Relaxed surfaces of CoPdScIn (P4/nmm)

Miller indices refer to the conventional cell with roughly a = 4.5 Å, c = 6.4 Å. A slab's termination, or an adsorbate's site, needn't be the most stable one. Unless it was free, the lattice is the bulk crystal's, which may come from another functional.

A (100) slab (12 Co, 12 In, 12 Pd and 12 Sc atoms), relaxed in r2SCAN+rVV10:
48
Lattice="6.4058 0 0 0 8.9944 0 0 0 26.1404" pbc="T T F"
In 1.517 1.205 7.332
In 1.517 5.702 7.332
Sc 4.866 1.218 7.45
Sc 4.866 5.715 7.45
Co 0.124 3.423 7.605
Pd 3.131 3.467 7.572
Co 0.124 7.92 7.605
Pd 3.131 7.964 7.572
Pd 3.21 1.246 9.67
Co 6.405 1.247 9.67
Sc 1.562 3.502 9.729
In 4.912 3.496 9.691
Pd 3.21 5.743 9.67
Co 6.405 5.744 9.67
Sc 1.562 7.999 9.729
In 4.912 7.993 9.691
In 1.495 1.293 11.935
Sc 4.858 1.294 11.941
In 1.495 5.79 11.935
Sc 4.858 5.792 11.941
Pd 3.218 3.544 11.965
Co 6.405 3.543 11.961
Pd 3.218 8.041 11.965
Co 6.405 8.04 11.961
Co 0.001 1.344 14.179
Pd 3.188 1.343 14.175
Sc 1.547 3.593 14.2
In 4.911 3.594 14.205
Co 0.001 5.842 14.179
Pd 3.188 5.84 14.175
Sc 1.547 8.09 14.2
In 4.911 8.092 14.205
In 1.494 1.391 16.449
Sc 4.844 1.385 16.412
In 1.494 5.888 16.449
Sc 4.844 5.883 16.412
Co 0.001 3.64 16.471
Pd 3.196 3.641 16.47
Co 0.001 8.138 16.471
Pd 3.196 8.138 16.47
Co 6.281 1.464 18.536
Co 6.281 5.961 18.536
Pd 3.275 1.421 18.568
Pd 3.275 5.918 18.568
Sc 1.54 3.669 18.69
Sc 1.54 8.167 18.69
In 4.889 3.682 18.809
In 4.889 8.179 18.809

A (112) slab (12 Co, 12 In, 12 Pd and 12 Sc atoms), relaxed in r2SCAN+rVV10:
48
Lattice="6.2907 0 0 0 9.0753 0 0 0 26.3963" pbc="T T F"
In 4.718 1.057 7.328
Sc 1.573 1.084 7.514
In 4.718 5.746 7.518
Pd 3.23 3.399 7.646
Pd 6.206 3.399 7.647
Sc 1.573 5.705 7.55
Co 3.204 7.971 7.637
Co 6.232 7.971 7.638
In 1.573 7.846 9.723
Pd 0.002 1.105 9.779
Pd 3.143 1.105 9.779
Sc 4.718 3.41 9.849
Co 0.005 5.653 9.761
Co 3.14 5.652 9.761
Sc 4.718 7.883 9.787
In 1.573 3.453 9.854
Sc 1.573 5.61 12.015
In 4.718 5.574 11.971
Sc 1.573 1.145 12.101
In 4.718 1.186 12.139
Co 0.005 3.379 12.063
Co 3.14 3.379 12.063
Pd 0.005 7.916 12.086
Pd 3.14 7.916 12.086
Co 3.151 1.111 14.334
Co 6.286 1.111 14.334
In 1.573 3.303 14.258
Sc 4.718 3.345 14.295
Pd 3.15 5.649 14.31
Pd 6.286 5.648 14.31
In 1.573 7.991 14.426
Sc 4.718 7.955 14.382
In 4.718 1.036 16.542
Sc 1.573 1.079 16.547
Pd 3.148 3.384 16.617
Pd 6.288 3.384 16.617
Sc 1.573 5.682 16.609
Co 3.151 7.912 16.635
Co 6.285 7.912 16.635
In 4.718 5.719 16.673
Pd 0.085 1.09 18.75
Pd 3.061 1.09 18.75
Co 0.059 5.594 18.759
Co 3.087 5.594 18.759
Sc 4.718 7.859 18.846
Sc 4.718 3.406 18.882
In 1.573 7.819 18.878
In 1.573 3.433 19.069

A (001) slab (8 Co, 8 In, 8 Pd and 8 Sc atoms), relaxed in r2SCAN+rVV10 with the first 16 atoms held:
32
Lattice="6.2907 0 0 0 6.4286 0 0 0 26.0632" pbc="T T F"
In 4.718 0 10.499
In 1.573 3.214 10.499
Sc 1.573 0 10.559
Sc 4.718 3.214 10.559
Pd 0 1.607 12.207
Pd 3.145 1.607 12.207
Pd 0 4.821 12.207
Pd 3.145 4.821 12.207
In 1.573 0 13.916
Sc 4.718 0 13.856
Sc 1.573 3.214 13.856
In 4.718 3.214 13.916
Co 0 1.607 15.41
Co 3.145 1.607 15.41
Co 0 4.821 15.41
Co 3.145 4.821 15.41
In 1.573 0 7.483
Sc 4.718 0 7.48
Sc 1.573 3.214 7.48
In 4.718 3.214 7.483
Co 0 1.607 8.969
Co 3.145 1.607 8.969
Co 0 4.821 8.969
Co 3.145 4.821 8.969
In 4.718 0 16.948
In 1.573 3.214 16.948
Sc 1.573 0 16.995
Sc 4.718 3.214 16.995
Pd 0 1.607 18.466
Pd 3.145 1.607 18.466
Pd 0 4.821 18.466
Pd 3.145 4.821 18.466

A (113) slab (24 Co, 24 In, 24 Pd and 24 Sc atoms), relaxed in r2SCAN+rVV10:
96
Lattice="6.2907 0 0 0 23.1534 0 0 0 25.5716" pbc="T T F"
Pd 0.008 0.478 7.694
Pd 3.137 0.478 7.694
In 1.573 2.708 7.926
Sc 4.718 2.698 7.964
In 4.718 14.329 7.976
Sc 1.573 14.359 7.987
Co 0.079 4.881 8.473
Co 3.067 4.882 8.472
Co 3.209 16.471 8.469
Co 6.227 16.471 8.468
In 1.572 7.064 8.596
In 4.718 18.655 8.551
Sc 1.573 18.657 8.739
Sc 4.718 7.042 8.796
Pd 3.203 20.891 9.246
Pd 6.233 20.891 9.246
Pd 0.087 9.279 9.38
Pd 3.058 9.279 9.38
In 1.573 11.619 9.62
Sc 4.718 11.564 9.622
In 4.718 0.019 9.821
Sc 1.573 23.136 9.752
Co 3.151 2.205 10.128
Co 6.285 2.205 10.128
Co 0.011 13.777 10.066
Co 3.134 13.777 10.066
In 4.718 4.372 10.484
In 1.573 15.97 10.487
Sc 1.573 4.393 10.568
Sc 4.718 15.986 10.573
Pd 0.003 6.639 11.031
Pd 3.142 6.639 11.031
Pd 3.147 18.255 10.97
Pd 6.289 18.255 10.97
Sc 1.573 8.891 11.546
In 1.573 20.535 11.491
Sc 4.718 20.494 11.474
In 4.718 8.92 11.558
Co 3.146 11.113 11.819
Co 6.29 11.113 11.819
Co 3.147 22.69 11.945
Co 6.289 22.69 11.945
In 4.718 13.259 12.197
In 1.573 1.707 12.273
Sc 4.718 1.731 12.333
Sc 1.573 13.278 12.254
Pd 3.161 4.005 12.796
Pd 6.275 4.005 12.796
Pd 0.016 15.528 12.776
Pd 3.129 15.528 12.775
Sc 1.573 17.802 13.239
Sc 4.718 6.255 13.317
In 4.718 17.826 13.299
In 1.573 6.274 13.375
Co 0.001 19.996 13.627
Co 3.144 19.996 13.627
Co 0.001 8.42 13.753
Co 3.145 8.42 13.753
In 1.573 10.613 14.014
Sc 4.718 10.642 14.026
Sc 1.573 22.193 14.098
In 4.718 22.152 14.081
Pd 3.149 12.894 14.54
Pd 6.287 12.894 14.54
Pd 0.002 1.278 14.602
Pd 3.143 1.278 14.602
Sc 1.573 3.547 14.999
Sc 4.718 15.14 15.004
In 4.718 3.563 15.085
In 1.573 15.161 15.088
Co 0.005 17.328 15.443
Co 3.14 17.328 15.443
Co 3.156 5.756 15.505
Co 6.28 5.756 15.505
In 1.573 19.514 15.75
Sc 4.718 19.551 15.82
Sc 1.573 7.969 15.95
In 4.718 7.914 15.951
Pd 3.233 10.255 16.192
Pd 6.203 10.254 16.192
Pd 0.058 21.796 16.325
Pd 3.088 21.796 16.325
Sc 4.718 0.876 16.832
Sc 1.573 12.491 16.775
In 1.573 0.878 17.02
In 4.718 12.469 16.976
Co 0.064 3.062 17.103
Co 3.081 3.063 17.103
Co 3.224 14.651 17.1
Co 6.212 14.652 17.099
In 1.573 5.204 17.596
Sc 4.718 5.174 17.584
Sc 1.573 16.835 17.608
In 4.718 16.825 17.645
Pd 3.153 19.055 17.878
Pd 6.283 19.055 17.878
